Relaxed structures: Fm-3m LaBi(100) on I-42d SiO2(001)

1 cell of LaBi(100) on 1 of SiO2(001), with [01-1] along [100]; the film is strained by +4.2% and +4.2% in the plane and −1.2% along its normal. The learned potential PET-MAD placed the film on the substrate, for up to three pairs of terminations. DFT then relaxed up to 6 Å on each side of the interface, with the rest of the substrate held and the rest of the film rigid, and the same atoms of each slab alone.

The interface (4 Bi, 4 La, 20 O and 10 Si atoms), relaxed in r2SCAN+rVV10:
38
Lattice="4.8856 0 0 0 4.8856 0 0 0 43.2" pbc="T T F"
O 2.179 3.161 7.216
Si 2.685 4.274 8.103
O 4.204 4.529 8.519
O 1.787 0.417 8.963
Si 0.332 0.199 9.642
O 4.628 1.563 10.258
O 0.553 3.999 10.817
Si 0.057 2.606 11.451
O 3.629 2.931 12.318
O 1.199 1.95 12.382
Si 2.443 2.443 13.284
O 2.97 1.221 14.196
O 1.916 3.664 14.196
Si 2.443 0 15.108
O 1.221 0.527 16.021
O 3.664 4.359 16.021
Si 0 0 16.933
O 4.359 1.221 17.845
O 0.527 3.664 17.845
Si 0 2.443 18.757
O 1.215 1.944 19.693
O 3.659 2.957 19.66
Si 2.398 2.579 20.586
O 1.902 3.951 21.283
O 2.821 1.515 21.718
Si 2.594 0.06 22.354
O 4.041 4.364 22.761
O 1.596 0.139 23.651
Si 0.248 4.075 23.924
O 0.796 2.582 23.989
La 1.61 1.792 25.893
Bi 4.053 4.39 26.27
Bi 1.808 1.828 29.409
La 4.273 4.262 29.476
Bi 4.258 4.264 32.687
La 1.827 1.827 32.768
La 4.264 4.275 35.858
Bi 1.819 1.822 36.016

The slab of I-42d SiO2(001) alone (20 O and 10 Si atoms), relaxed in r2SCAN+rVV10:
30
Lattice="4.8856 0 0 0 4.8856 0 0 0 30.72" pbc="T T F"
O 2.179 3.161 6.537
Si 2.685 4.274 7.424
O 4.204 4.529 7.84
O 1.787 0.417 8.284
Si 0.332 0.199 8.963
O 4.628 1.563 9.579
O 0.553 3.999 10.138
Si 0.057 2.606 10.772
O 3.629 2.931 11.639
O 1.199 1.95 11.703
Si 2.443 2.443 12.605
O 2.97 1.221 13.517
O 1.916 3.664 13.517
Si 2.443 0 14.429
O 1.221 0.527 15.342
O 3.664 4.359 15.342
Si 0 0 16.254
O 4.359 1.221 17.166
O 0.527 3.664 17.166
Si 0 2.443 18.078
O 1.24 1.949 18.983
O 3.69 2.939 19.031
Si 2.39 2.594 19.916
O 1.892 3.972 20.576
O 2.734 1.531 21.079
Si 2.135 0.189 21.738
O 0.687 0.436 22.416
O 3.16 4.531 22.852
Si 4.681 4.266 23.251
O 0.317 3.102 24.06

The strained slab of Fm-3m LaBi(100) alone (4 Bi and 4 La atoms), relaxed in r2SCAN+rVV10:
8
Lattice="4.8856 0 0 0 4.8856 0 0 0 23.04" pbc="T T F"
Bi 4.199 4.23 6.557
La 1.758 1.788 6.724
Bi 1.76 1.785 9.925
La 4.204 4.228 9.855
Bi 4.202 4.218 13.137
La 1.772 1.781 13.219
La 4.209 4.229 16.308
Bi 1.764 1.776 16.466
